Relaxed surfaces of YMg2Si2 (P4/mmm)

Miller indices refer to the conventional cell with roughly a = 4.2 Å, c = 5.7 Å. A slab's termination, or an adsorbate's site, needn't be the most stable one. Unless it was free, the lattice is the bulk crystal's, which may come from another functional.

A (111) slab (12 Mg, 12 Si and 6 Y atoms), relaxed in r2SCAN:
30
Lattice="5.9022 0 0 2.9511 6.4933 0 0 0 29.4801" pbc="T T F"
Si 5.902 2.741 7.583
Mg 1.461 0.613 8.123
Mg 4.441 0.613 8.123
Y 2.951 3.732 8.371
Si 5.902 4.814 8.542
Si 2.951 1.447 10.256
Mg 4.435 5.71 10.762
Mg 7.369 5.71 10.762
Y 5.902 2.459 10.857
Si 2.951 3.475 11.322
Si 5.902 0.108 12.889
Mg 4.432 4.385 13.426
Mg 7.373 4.385 13.426
Y 2.951 1.116 13.458
Si 5.902 2.137 13.939
Si 5.902 5.271 15.542
Y 2.951 6.292 16.022
Mg 1.471 3.023 16.054
Mg 4.432 3.023 16.054
Si 2.951 0.808 16.591
Si 2.951 3.934 18.158
Y 5.902 4.95 18.623
Mg 1.467 1.699 18.718
Mg 4.435 1.699 18.718
Si 2.951 5.961 19.224
Si 5.902 2.595 20.939
Y 2.951 3.676 21.11
Mg 1.49 0.302 21.357
Mg 4.412 0.302 21.357
Si 5.902 4.668 21.898

A (001) slab (12 Mg, 12 Si and 6 Y atoms), relaxed in r2SCAN with the first 10 atoms held:
30
Lattice="5.9022 0 0 0 5.9022 0 0 0 30.9002" pbc="T T F"
Si 2.951 0 13.434
Si 0 2.951 13.434
Y 0 0 14.574
Y 2.951 2.951 14.574
Si 2.951 0 15.715
Si 0 2.951 15.715
Mg 1.476 1.476 17.466
Mg 4.427 1.476 17.466
Mg 1.476 4.427 17.466
Mg 4.427 4.427 17.466
Si 2.951 0 7.553
Si 0 2.951 7.553
Y 0 0 8.635
Y 2.951 2.951 8.635
Si 2.951 0 9.824
Si 0 2.951 9.824
Mg 1.501 1.501 11.65
Mg 4.452 1.45 11.65
Mg 4.401 4.401 11.65
Mg 1.45 4.452 11.65
Si 2.951 0 19.241
Si 0 2.951 19.241
Y 0 0 20.287
Y 2.951 2.951 20.287
Si 2.951 0 21.565
Si 0 2.951 21.565
Mg 1.148 1.148 23.266
Mg 4.099 1.803 23.266
Mg 1.803 4.099 23.266
Mg 4.754 4.754 23.266

A (102) slab (24 Mg, 24 Si and 12 Y atoms), relaxed in r2SCAN:
60
Lattice="8.347 0 0 0 10.1551 0 0 0 29.5622" pbc="T T F"
Mg 0 10.071 8.031
Si 2.122 5.445 8.533
Si 6.224 5.445 8.533
Mg 2.416 8.36 8.777
Mg 5.931 8.36 8.777
Si 2.232 1.015 8.876
Si 6.115 1.015 8.876
Y 0 3.34 9.005
Y 4.173 3.354 8.999
Mg 0 6.762 9.591
Mg 4.173 6.444 10.048
Si 2.064 2.119 10.923
Si 6.283 2.119 10.923
Mg 1.917 4.968 11.196
Mg 6.43 4.968 11.196
Y 4.173 9.976 11.215
Y 0 9.96 11.295
Si 2.057 7.668 11.407
Si 6.29 7.668 11.407
Mg 4.173 3.302 12.344
Mg 0 3.106 12.482
Si 2.09 8.917 13.344
Si 6.257 8.917 13.344
Mg 2.187 1.487 13.579
Mg 6.16 1.487 13.579
Y 0 6.604 13.617
Y 4.173 6.604 13.59
Si 2.087 4.236 13.831
Si 6.26 4.236 13.831
Mg 0 10.03 14.735
Mg 4.173 9.872 14.827
Si 2.087 5.51 15.732
Si 6.26 5.51 15.732
Y 4.173 3.143 15.945
Y 0 3.143 15.973
Mg 1.986 8.259 15.983
Mg 6.361 8.259 15.983
Si 2.084 0.829 16.219
Si 6.263 0.829 16.219
Mg 4.173 6.64 17.08
Mg 0 6.445 17.218
Si 2.116 2.078 18.155
Si 6.231 2.078 18.155
Y 0 9.925 18.347
Y 4.173 9.942 18.267
Mg 2.256 4.778 18.366
Mg 6.091 4.778 18.366
Si 2.11 7.628 18.639
Si 6.237 7.628 18.639
Mg 0 3.303 19.514
Mg 4.173 2.985 19.972
Y 0 6.393 20.563
Y 4.173 6.406 20.558
Si 1.941 8.731 20.687
Si 6.406 8.731 20.687
Mg 1.757 1.386 20.785
Mg 6.59 1.386 20.785
Si 2.051 4.302 21.029
Si 6.296 4.302 21.029
Mg 4.173 9.831 21.531

A (110) slab (20 Mg, 20 Si and 10 Y atoms), relaxed in r2SCAN:
50
Lattice="5.9022 0 0 0 11.5678 0 0 0 30.0555" pbc="T T F"
Si 0 4.648 7.642
Si 0 6.92 7.642
Y 2.951 5.784 7.97
Mg 1.466 2.944 9.049
Mg 4.436 2.944 9.049
Mg 1.466 8.623 9.049
Mg 4.436 8.623 9.049
Si 2.951 1.149 10.437
Si 2.951 10.419 10.437
Si 2.951 4.636 10.644
Si 2.951 6.932 10.644
Y 0 0 10.782
Y 0 5.784 10.759
Mg 1.485 2.874 12.059
Mg 4.417 2.874 12.059
Mg 1.485 8.694 12.059
Mg 4.417 8.694 12.059
Si 0 1.144 13.531
Si 0 10.424 13.531
Y 2.951 0 13.555
Si 0 4.639 13.566
Y 2.951 5.784 13.625
Si 0 6.928 13.566
Mg 1.476 2.892 15.028
Mg 4.427 2.892 15.028
Mg 1.476 8.676 15.028
Mg 4.427 8.676 15.028
Y 0 0 16.431
Si 2.951 1.144 16.49
Si 2.951 4.64 16.525
Y 0 5.784 16.5
Si 2.951 6.928 16.525
Si 2.951 10.423 16.49
Mg 1.466 2.91 17.997
Mg 4.436 2.91 17.997
Mg 1.466 8.658 17.997
Mg 4.436 8.658 17.997
Y 2.951 0 19.296
Y 2.951 5.784 19.273
Si 0 1.148 19.411
Si 0 10.42 19.411
Si 0 4.635 19.618
Si 0 6.933 19.618
Mg 1.485 2.839 21.006
Mg 4.418 2.839 21.006
Mg 1.485 8.728 21.006
Mg 4.418 8.728 21.006
Y 0 0 22.085
Si 2.951 1.136 22.414
Si 2.951 10.432 22.414

A (112) slab (24 Mg, 24 Si and 12 Y atoms), relaxed in r2SCAN:
60
Lattice="8.2637 0 0 0 11.8044 0 0 0 27.6931" pbc="T T F"
Y 8.169 0 8.001
Si 0.779 2.74 8.309
Si 0.779 9.065 8.309
Si 5.365 0 8.684
Mg 3.114 1.461 8.714
Mg 3.072 4.373 8.66
Si 5.267 5.902 8.73
Mg 3.072 7.431 8.66
Mg 3.114 10.343 8.714
Y 6.173 2.969 9.8
Y 6.173 8.835 9.8
Si 6.792 5.902 10.453
Si 6.796 0 10.554
Mg 0.905 4.404 10.576
Mg 0.905 7.401 10.576
Mg 0.961 1.507 10.757
Mg 0.961 10.297 10.757
Si 3.262 2.954 10.965
Si 3.262 8.851 10.965
Y 3.984 5.902 11.818
Y 4.07 0 11.854
Si 4.837 2.989 12.622
Si 4.837 8.815 12.622
Mg 7.111 1.487 12.814
Mg 7.139 4.433 12.766
Mg 7.139 7.371 12.766
Mg 7.111 10.317 12.814
Si 1.151 0 13.027
Si 1.194 5.902 12.963
Y 1.94 2.976 13.847
Y 1.94 8.829 13.847
Si 2.73 0 14.666
Si 2.687 5.902 14.73
Mg 5.033 1.487 14.879
Mg 5.006 4.433 14.927
Mg 5.006 7.371 14.927
Mg 5.033 10.317 14.879
Si 7.308 2.989 15.071
Si 7.308 8.815 15.071
Y 8.075 0 15.84
Y 8.16 5.902 15.875
Si 0.618 2.954 16.728
Si 0.618 8.851 16.728
Mg 2.919 1.507 16.936
Mg 2.919 10.297 16.936
Si 5.348 0 17.139
Mg 2.976 4.404 17.117
Mg 2.976 7.401 17.117
Si 5.353 5.902 17.24
Y 5.971 2.969 17.893
Y 5.971 8.835 17.893
Si 6.779 0 19.009
Mg 0.767 1.461 18.979
Mg 0.809 4.373 19.033
Si 6.878 5.902 18.964
Mg 0.809 7.431 19.033
Mg 0.767 10.343 18.979
Si 3.102 2.74 19.384
Si 3.102 9.065 19.384
Y 3.975 0 19.692
